Relaxed structures: amorphous As20Ge17Se63

A learned potential made each cell by melting and quenching, and DFT then relaxed it at 0 K.

A cell of the glass, with its volume free (As20Ge17Se63), relaxed in r2SCAN+rVV10:
100
Lattice="14.5412 0 0 0 14.5412 0 0 0 14.5412" pbc="T T T"
Se 2.422 11.464 0.04
As 5.638 0.092 0.104
Se 0.227 4.434 0.288
Se 11.059 4.131 0.513
Ge 4.68 11.64 0.838
As 7.907 2.834 0.89
Se 14.348 0.822 1.046
Ge 1.391 2.569 1.106
Se 12.164 7.782 1.092
As 3.048 8.482 1.23
Se 10.771 14.015 1.478
Se 8.245 6.779 1.585
Ge 10.552 6.163 1.699
Se 5.229 9.477 1.685
Se 3.695 6.226 2
Se 5.857 2.513 2.213
Se 5.04 13.53 2.219
Se 14.267 12.059 2.291
Se 9.331 2.576 2.84
As 0.88 14.111 2.769
Ge 12.073 12.641 2.938
Se 10.777 10.662 3.09
As 12.493 8.969 3.18
Se 2.324 2.672 3.298
Se 1.855 8.973 3.328
Ge 2.415 6.75 3.922
As 7.334 1.93 4.045
Se 10.95 5.586 3.967
Se 0.208 5.909 4.149
Se 13.023 2.629 4.165
Ge 0.571 3.622 4.565
Se 10.91 7.828 4.634
Se 7.524 10.272 4.594
Se 4.203 11.36 4.607
Ge 14.013 0.508 4.652
As 6.534 8.081 4.802
Se 12.009 13.787 5.017
Se 6.859 13.676 5.193
Se 6.651 3.875 5.251
Se 3.045 0.134 5.779
Se 3.646 6.215 5.914
Se 0.457 11.922 5.867
As 6.132 11.524 6.069
Ge 2.76 12.377 6.176
As 4.448 8.49 6.289
Se 8.148 7.271 6.389
As 0.912 0.756 6.735
Se 9.399 1.653 6.69
Se 1.404 3.117 6.737
Se 0.383 8.717 6.682
As 7.971 3.495 7.244
Ge 8.043 14.279 7.15
Se 9.396 12.371 7.57
Se 13.396 5.409 7.912
As 6.622 6.282 7.935
As 0.619 10.774 8.019
As 5.905 2.42 8.209
Se 2.954 11.399 8.345
Se 5.412 8.294 8.449
Ge 0.134 7.335 8.557
Se 6.618 0.243 8.989
Se 2.732 0.962 9.334
Se 13.915 2.353 9.414
As 11.849 6.151 9.543
Se 2.295 7.031 9.451
Se 13.656 13.279 9.485
Se 8.312 6.379 9.643
Ge 9.041 12.265 9.907
Se 13.03 8.129 10.122
Ge 0.646 0.471 10.207
Se 5.462 3.682 10.256
Se 6.812 11.576 10.337
As 11.871 2.392 10.629
Se 10.114 10.381 10.819
Se 9.576 14.378 10.854
As 7.834 9.518 11.114
Ge 7.301 4.866 11.161
Se 1.071 10.326 11.338
Se 1.928 3.93 11.435
Ge 2.086 8.194 11.522
Se 12.567 4.602 11.59
Se 13.069 12.397 11.571
As 2.994 1.794 11.895
Se 8.897 3.303 11.981
Se 4.233 8.99 12.228
As 3.173 11.215 12.264
Ge 11.32 13.818 12.36
Se 1.136 0.321 12.49
Se 10.067 7.099 12.646
Se 12.141 1.47 12.873
Ge 10.505 4.803 12.86
Se 6.22 5.985 12.972
Se 0.806 7.068 13.113
Se 5.959 12.439 13.539
As 2.21 5.043 13.575
Se 7.671 9.673 13.556
Ge 8.002 7.345 13.833
Se 10.632 12.487 14.223
Se 8 0.594 14.487
Se 3.389 2.405 14.467

A cell of the glass, with its volume free (As20Ge17Se63), relaxed in r2SCAN+rVV10:
100
Lattice="14.5079 0 0 0 14.5079 0 0 0 14.5079" pbc="T T T"
Ge 1.341 5.326 0.045
Se 3.396 6.524 0.203
Ge 12.367 11.558 0.286
Se 14.012 6.761 0.526
As 6.678 4.937 0.724
Se 0.099 12.302 0.656
As 7.59 12.523 0.897
Se 7.776 7.089 0.989
Ge 0.428 1.746 1.444
Se 5.862 14.136 1.36
Se 8.175 3.173 1.464
As 9.731 13.712 1.535
Se 1.26 3.911 1.959
Se 10.728 11.54 2.003
Se 1.967 0.295 2.54
Se 12.981 1.259 2.744
As 3.533 6.296 2.666
Se 10.895 7.672 2.661
Se 5.514 4.756 2.915
Se 7.238 11.261 2.891
As 12.771 9.093 3.174
Se 4.509 8.319 3.29
Se 9.214 0.038 3.68
Ge 6.661 7.063 3.693
Se 2.763 11.427 3.816
Ge 0.143 0.201 4.073
Se 9.138 5.131 4.072
Se 14.486 7.638 4.176
Ge 7.645 12.966 4.526
Se 13.754 12.6 4.706
As 10.404 7.054 4.94
Se 12.724 4.392 5.024
Se 5.606 14.105 5.007
Se 8.611 8.686 5.313
Se 11.984 9.877 5.339
Ge 4.258 12.225 5.479
Ge 1.267 11.801 5.631
Se 0.704 1.442 6.026
Ge 8.031 4.752 6.115
Se 1.695 5.483 6.228
Se 6.021 6.1 6.224
Ge 13.858 8.701 6.2
Se 11.418 0.804 6.345
Se 4.16 3.088 6.295
Se 5.441 10.342 6.311
Se 7.643 2.459 6.363
Ge 13.099 2.463 6.371
Se 8.691 12.252 6.517
Ge 13.918 5.308 6.876
Se 2.659 13.204 6.961
Se 0.979 10.05 7.203
As 7.604 7.733 7.288
As 6.622 11.908 7.735
As 2.377 3.792 7.809
Se 9.123 5.935 7.876
Se 13.114 7.253 7.925
As 5.868 2.896 7.956
Se 11.647 12.325 8.211
Se 13.466 3.58 8.464
As 12.082 0.168 8.594
Se 5.805 0.559 8.613
Se 10.474 9.378 9.127
Se 3.348 5.322 9.43
Se 10.174 1.37 9.454
As 7.316 10.481 9.645
As 10.77 11.468 10.325
Se 5.162 11.142 10.448
Se 8.539 12.417 10.468
Se 2.66 1.711 10.573
Ge 4.983 1.136 10.753
As 9.647 7.763 10.779
As 1.559 10.081 10.916
Se 13.986 11.255 11.083
Se 0.345 13.43 11.162
Ge 2.941 3.946 11.346
Se 6.303 3.026 11.368
Se 11.19 1.871 11.494
Se 11.741 6.71 11.451
Se 6.199 7.025 11.521
Se 0.624 8.035 11.78
As 4.4 9.441 12.038
Se 0.85 4.59 12.352
Se 5.291 13.948 12.354
Se 8.738 4.982 12.603
Se 9.178 9.165 12.7
Se 2.687 11.048 12.787
As 4.87 4.233 12.872
Se 9.508 1.161 13.014
Se 11.717 13.212 13.241
Ge 7.099 8.098 13.322
Ge 14.034 13.767 13.378
Se 0.097 1.541 13.631
As 10.677 6.216 13.563
As 6.202 1.043 13.936
Ge 9.532 3.288 14.014
As 0.184 8.85 14.001
Se 12.311 9.335 13.988
Se 5.623 9.812 14.057
Se 11.715 4.142 14.375
Se 4.308 2.454 14.499

A cell of the glass, with its volume free (As20Ge17Se63), relaxed in r2SCAN+rVV10:
100
Lattice="14.4783 0 0 0 14.4783 0 0 0 14.4783" pbc="T T T"
Se 6.793 6.661 0.055
As 14.264 6.756 0.139
As 10.635 3.992 0.411
As 3.386 2.299 0.475
Se 14.188 2.73 0.664
Se 10.375 7.905 0.967
Se 12.788 13.445 1.008
Se 10.594 1.678 1.168
Se 3.352 10.615 1.327
Ge 8.081 8.167 1.378
Se 7.191 10.367 1.434
Se 1.878 14.06 1.469
Se 5.16 1.399 1.849
Ge 1.211 9.65 1.752
Se 8.963 4.548 2.013
As 2.986 4.063 2.256
Se 2.014 7.592 2.595
As 4.114 8.822 2.828
Se 5.237 3.53 2.946
Ge 14.081 3.077 3
As 10.133 6.459 3.023
Se 0.061 11.146 3.186
Se 13.334 5.317 3.452
As 1.915 12.652 3.492
Se 8.016 7.464 3.654
Se 7.948 0.74 3.813
Se 1.796 2.694 3.85
Se 10.224 12.149 3.846
Se 12.522 1.932 4.366
Se 11.997 8.956 4.427
Se 4.174 6.225 4.671
Se 3.717 9.99 4.938
Se 4.191 0.462 5.021
Se 0.525 14.015 5.051
Ge 12.201 4.151 5.226
Ge 9.142 13.728 5.228
Se 10.055 5.058 5.594
Ge 11.029 10.782 5.598
Ge 6.461 0.499 5.688
As 5.948 5.263 6.021
Ge 3.354 7.952 6.128
Se 1.172 7.006 6.269
As 12.382 7.572 6.337
Se 7.291 12.884 6.498
Se 10.58 0.382 6.745
Se 9.246 9.679 6.726
Se 7.394 2.331 6.909
As 2.889 1.166 6.962
As 1.704 13.476 7.096
Se 12.473 11.763 7.216
Se 6.658 7.152 7.341
Se 13.118 4.249 7.399
Se 14.332 8.672 7.35
Se 4.243 4.312 7.464
Ge 10.726 4.359 8.015
Se 10.779 8.462 7.992
As 10.521 12.877 8.16
As 4.495 7.519 8.325
Ge 5.654 2.658 8.447
As 2.773 10.685 8.607
Se 0.075 14.353 8.716
Se 4.399 0.688 8.759
Se 4.931 9.769 9.118
Se 9.719 2.33 9.566
Se 1.291 7.31 10.038
Se 10.932 5.874 10.122
Se 3.09 12.496 10.191
Se 11.486 13.62 10.241
Se 7.764 13.91 10.332
Ge 1.51 9.669 10.462
Se 6.563 3.205 10.577
Se 2.637 3.699 10.621
Ge 0.766 12.999 10.577
Se 14.014 10.967 10.814
As 9.734 0.47 11.235
Ge 10.58 3.826 11.2
As 13.833 4.962 11.179
Se 7.725 8.475 11.233
Se 5 6.501 11.467
Ge 4.572 2.784 11.767
Se 12.724 2.903 11.757
Ge 2.806 7.32 11.857
Se 4.256 0.457 12.311
Ge 6.447 13.983 12.321
Se 2.84 9.588 12.449
As 1.268 3.928 12.556
Se 9.232 9.581 12.638
Se 0.595 14.381 12.555
Se 12.812 6.553 12.697
Se 5.801 11.717 12.679
As 5.972 8.192 12.878
Se 9.089 3.937 13.028
Se 4.811 3.899 13.819
Se 2.063 5.991 13.77
Ge 7.834 11.176 13.763
Se 9.281 13.07 14.011
Se 7.579 0.203 14.283
As 12.479 1.054 14.359
Se 14.203 9.128 14.433
As 0.415 12.818 14.456

A cell of the glass, with its volume free (As20Ge17Se63), relaxed in r2SCAN+rVV10:
100
Lattice="14.23 0 0 0 14.23 0 0 0 14.23" pbc="T T T"
Se 2.994 0.533 0.12
Se 8.602 3.625 0.211
Se 14.096 8.089 0.31
Ge 9.499 10.017 0.501
Se 13.632 0.983 0.682
Ge 7.532 1.593 0.819
Se 13.507 4.427 0.893
As 5.179 3.983 0.974
Se 11.399 5.484 1.229
Se 11.538 11.063 1.162
Se 5.423 12.183 1.557
Se 9.222 0.194 1.742
As 10.507 3.254 1.669
Se 6.297 6.028 1.697
Ge 3.916 10.326 1.698
Se 1.7 11.199 1.714
Se 8.286 8.944 2.238
Se 3.124 3.927 2.272
Se 2.551 6.182 2.338
Se 5.833 2.104 2.387
Ge 4.665 6.842 3.213
Se 4.695 9.213 3.665
Se 7.694 12.045 3.83
As 8.389 0.118 4.016
As 9.841 9.426 4.062
Se 13.402 2.301 4.246
Se 13.587 9.227 4.289
Se 13.859 12.621 4.288
Se 13.761 5.741 4.361
Se 10.526 7.138 4.411
Se 8.046 3.564 4.839
Se 10.479 13.627 4.929
Se 10.38 3.211 5.146
As 7.525 5.931 5.2
Se 5.111 5.71 5.266
Ge 14.004 0.411 5.576
As 12.617 7.451 5.628
As 12.705 10.995 5.688
Se 2.099 0.237 5.824
Se 2.088 4.044 5.772
Se 8.318 9.279 5.919
Se 4.97 2.259 6.019
As 13.926 3.975 5.985
Se 5.238 11.579 6.245
As 7.684 11.614 6.178
Ge 10.656 1.174 6.473
Ge 6.186 0.228 6.632
Se 2.725 8.305 6.623
As 1.986 10.643 6.675
As 2.841 2.149 7.127
Se 12.726 0.672 7.588
As 8.027 6.134 7.688
Se 14.035 10.73 7.691
Se 8.807 0.985 8.007
Se 6.116 7.566 8.001
Se 7.244 3.996 8.473
Se 11.154 4.522 8.617
Se 10.517 11.725 8.573
Se 2.657 11.756 8.687
As 5.092 11.785 8.661
Ge 2.604 7.487 8.821
Se 3.373 5.217 8.901
Se 11.037 8.34 8.873
Se 5.276 14.192 8.873
Se 0.322 7.507 9.414
As 9.058 13.35 9.594
Se 0.783 3.593 9.777
Ge 9.171 3.99 9.865
Ge 11.153 6.34 10.163
Ge 5.874 7.846 10.323
Se 3.722 8.824 10.434
Ge 10.58 10.121 10.446
As 10.835 0.576 10.525
Se 2.199 0.294 10.789
As 14.043 0.201 10.879
Ge 0.428 5.683 10.912
Se 7.445 9.494 11.016
Se 13.416 2.506 11.241
Ge 3.844 5.042 11.24
Se 9.066 5.979 11.189
Se 9.382 2.248 11.461
Se 4.553 2.82 11.669
Se 13.013 10.61 11.745
Se 5.884 6.064 11.889
Se 12.578 5.844 12.02
Se 1.191 10.667 11.959
Se 4.814 11.904 12.023
As 2.437 1.978 12.474
Se 2.069 5.806 12.633
Se 11.029 13.781 12.724
As 6.431 10.327 13.039
Se 6.749 0.516 13.068
As 13.397 13.546 13.195
Se 10.414 8.25 13.386
Se 8.371 11.694 13.477
Ge 12.367 9.489 13.78
Ge 4.882 13.453 13.826
As 12.192 2.684 14.061
Se 3.698 8.768 14.138
Ge 1.527 9.712 14.096

A cell of the glass, with its volume free (As20Ge17Se63), relaxed in r2SCAN+rVV10:
100
Lattice="14.5193 0 0 0 14.5193 0 0 0 14.5193" pbc="T T T"
Ge 9.486 5.085 0.036
Se 2.255 6.046 0.005
Ge 13.079 5.955 0.097
Se 11.867 0.092 0.234
Se 10.291 3.283 1.336
Se 5.523 11.593 1.348
Se 7.081 2.506 1.429
Se 13.204 11.848 1.394
As 13.865 0.023 1.542
Se 8.508 6.559 1.621
Se 13.738 2.608 1.711
Se 11.405 9.376 1.818
As 4.766 1.911 1.889
Se 9.006 12.838 2.045
As 12.389 5.36 2.424
Ge 10.592 7.155 2.556
Se 4.135 4.127 2.87
Ge 9.797 10.775 2.894
Se 14.106 6.978 3.23
As 6.948 12.089 3.208
Se 7.781 9.779 3.508
Se 5.867 0.57 3.627
Se 2.275 0.952 3.641
Ge 13.275 12.164 3.659
Se 13.233 14.485 3.9
Se 3.22 12.273 4.03
Ge 2.795 3.093 4.509
Se 9.31 4.248 4.76
Se 6.056 6.056 4.802
As 12.071 9.058 4.825
Se 11.186 11.467 4.839
As 6.939 3.755 4.894
Se 10.142 7.685 4.881
Se 0.164 10.609 4.868
As 3.959 14.389 4.967
Se 0.537 3.591 5.056
Ge 14.416 5.857 5.28
Ge 1.759 12.025 5.9
Se 12.423 5.306 6.478
Se 1.092 7.526 6.51
Se 10.659 1.648 6.635
Se 3.91 2.756 6.578
Se 7.254 7.003 6.582
Se 8.792 11.04 6.761
Se 0.716 13.915 6.957
As 9.561 3.767 7.103
As 8.319 13.451 7.074
Se 7.173 3.248 7.268
Se 12.359 9.239 7.319
As 6.504 10.424 7.399
Se 2.968 10.793 7.521
Se 6.016 12.807 7.542
As 2.336 4.205 7.831
As 5.655 5.946 8.023
Ge 12.708 6.961 8.134
As 13.454 12.783 8.272
Se 0.508 2.773 8.51
As 10.097 8.998 8.53
Se 0.516 6.897 8.692
Se 4.181 7.828 8.742
Ge 10.7 0.954 8.914
Se 2.931 14.45 8.996
Se 8.944 13.898 9.347
Ge 2.4 12.138 9.435
Se 12.858 0.137 9.638
Se 7.317 9.901 9.642
Se 10.992 6.916 9.719
Se 3.458 4.057 9.981
Se 7.022 6.012 10.009
Se 10.752 10.731 10.048
Se 0.153 11.648 10.032
Se 4.845 0.333 10.34
Ge 5.899 8.082 10.322
Se 10.405 2.728 10.454
Ge 1.369 3.174 10.681
Se 4.068 11.552 11.028
Se 1.546 8.422 11.444
Se 14.445 4.855 11.565
As 11.038 9.421 12.071
Se 7.524 1.095 12.217
As 9.919 1.171 12.218
Se 1.448 1.35 12.225
Ge 3.375 9.667 12.258
Ge 3.812 1.05 12.385
Se 8.786 8.64 12.505
Se 5.288 8.293 12.594
Se 7.001 12.002 12.564
Se 7.76 4.911 12.967
Se 11.233 5.787 13.118
Se 4.435 3.198 13.244
Se 10.627 11.445 13.335
Ge 6.774 2.855 13.594
Ge 1.346 8.09 13.797
As 0.505 4.521 13.907
As 8.427 10.59 13.926
Se 3.943 13.882 14.077
As 12.079 2.456 14.409
As 6.309 13.399 14.43
Se 13.623 8.274 14.457
Se 2.608 9.974 14.505

A cell of the glass, with its volume free (As20Ge17Se63), relaxed in r2SCAN+rVV10:
100
Lattice="14.4338 0 0 0 14.4338 0 0 0 14.4338" pbc="T T T"
Se 5.302 12.679 0.044
Ge 8.802 9.623 0.504
Se 12.537 4.463 0.626
As 4.164 0.235 0.825
Ge 6.159 8.183 0.869
Se 13.105 0.559 0.961
Se 13.033 11.457 1.045
As 6.159 1.59 1.257
Se 9.047 11.722 1.572
Se 2.093 6.079 1.704
Se 4.305 9.358 1.826
As 0.717 1.171 1.878
Ge 6.01 4.909 2.021
Se 8.274 4.219 2.135
Se 8.192 8.021 2.12
As 13.065 8.413 2.196
Se 4.57 3.074 2.315
Ge 11.144 11.194 2.546
Se 2.306 12.245 2.525
As 12.218 3.035 2.578
Ge 3.554 7.454 3.024
Se 0.491 9.748 3.005
As 4.284 13.52 3.035
Se 13.621 6.254 3.185
As 10.097 0.159 3.382
Se 14.388 2.831 3.551
Se 11.207 9.073 3.595
As 0.972 13.914 3.718
As 11.577 5.201 3.854
Se 5.465 6.266 3.871
Se 7.836 13.832 3.983
Se 11.461 12.762 4.262
Se 3.021 0.507 4.538
Se 7.185 10.29 4.654
Se 2.87 7.778 5.284
Ge 0.975 9.223 5.25
Se 10.285 1.58 5.358
Se 6.35 2.47 5.682
Se 8.863 7.205 5.74
Se 5.4 11.38 5.693
Ge 8.035 0.858 5.815
As 14.396 5.962 6.081
As 6.761 8.337 6.064
Se 12.277 4.779 6.171
Se 1.722 11.314 6.206
Se 13.634 8.255 6.473
Se 13.289 13.817 6.708
Se 1.49 2.413 6.776
Ge 6.821 3.801 7.65
As 10.791 13.086 7.589
Se 9.206 4.022 7.706
Se 5.755 5.787 7.741
Se 11.326 10.681 7.765
As 0.114 11.929 7.843
Se 7.937 13.945 7.815
Ge 0.25 0.829 8.037
As 8.9 6.395 8.026
Se 7.568 9.574 8.029
As 5.703 10.987 8.124
Se 11.369 6.634 8.357
Se 4.053 9.215 8.43
Se 0.451 5.899 8.5
Ge 0.953 3.647 8.721
Se 1.627 13.526 8.896
Se 13.546 2.307 9.492
As 8.299 1.312 9.55
Se 6.24 2.452 9.567
As 2.717 10.611 9.804
Se 11.373 13.916 9.762
Se 1.207 8.707 10.057
Ge 11.168 10.005 10.052
Se 2.776 3.364 10.21
Se 11.188 7.681 10.481
Se 9.091 10.855 10.848
Ge 9.682 13.093 11.227
Se 4.072 0.184 11.336
Se 7.671 14.303 11.364
Se 4.339 10.635 11.567
Se 13.133 10.943 11.582
Se 10.891 4.21 11.753
As 1.78 0.748 11.913
As 1.394 4.205 11.994
Ge 0.213 9.034 12.164
Se 2.914 6.03 12.338
Ge 3.779 12.666 12.651
Se 9.222 5.406 12.896
Se 13.812 7.012 13.11
Se 1.531 13.134 13.278
Se 10.755 13.298 13.31
As 12.018 2.763 13.438
Se 6.346 2.684 13.534
Se 6.904 9.594 13.529
Se 2.099 2.52 13.599
Ge 11.725 11.16 13.553
Se 10.744 8.995 13.743
Se 1.763 9.534 13.912
Ge 1.647 7.138 14.027
Ge 8.423 3.616 14.243
Se 9.988 1.832 14.331
Se 5.65 6.063 14.402
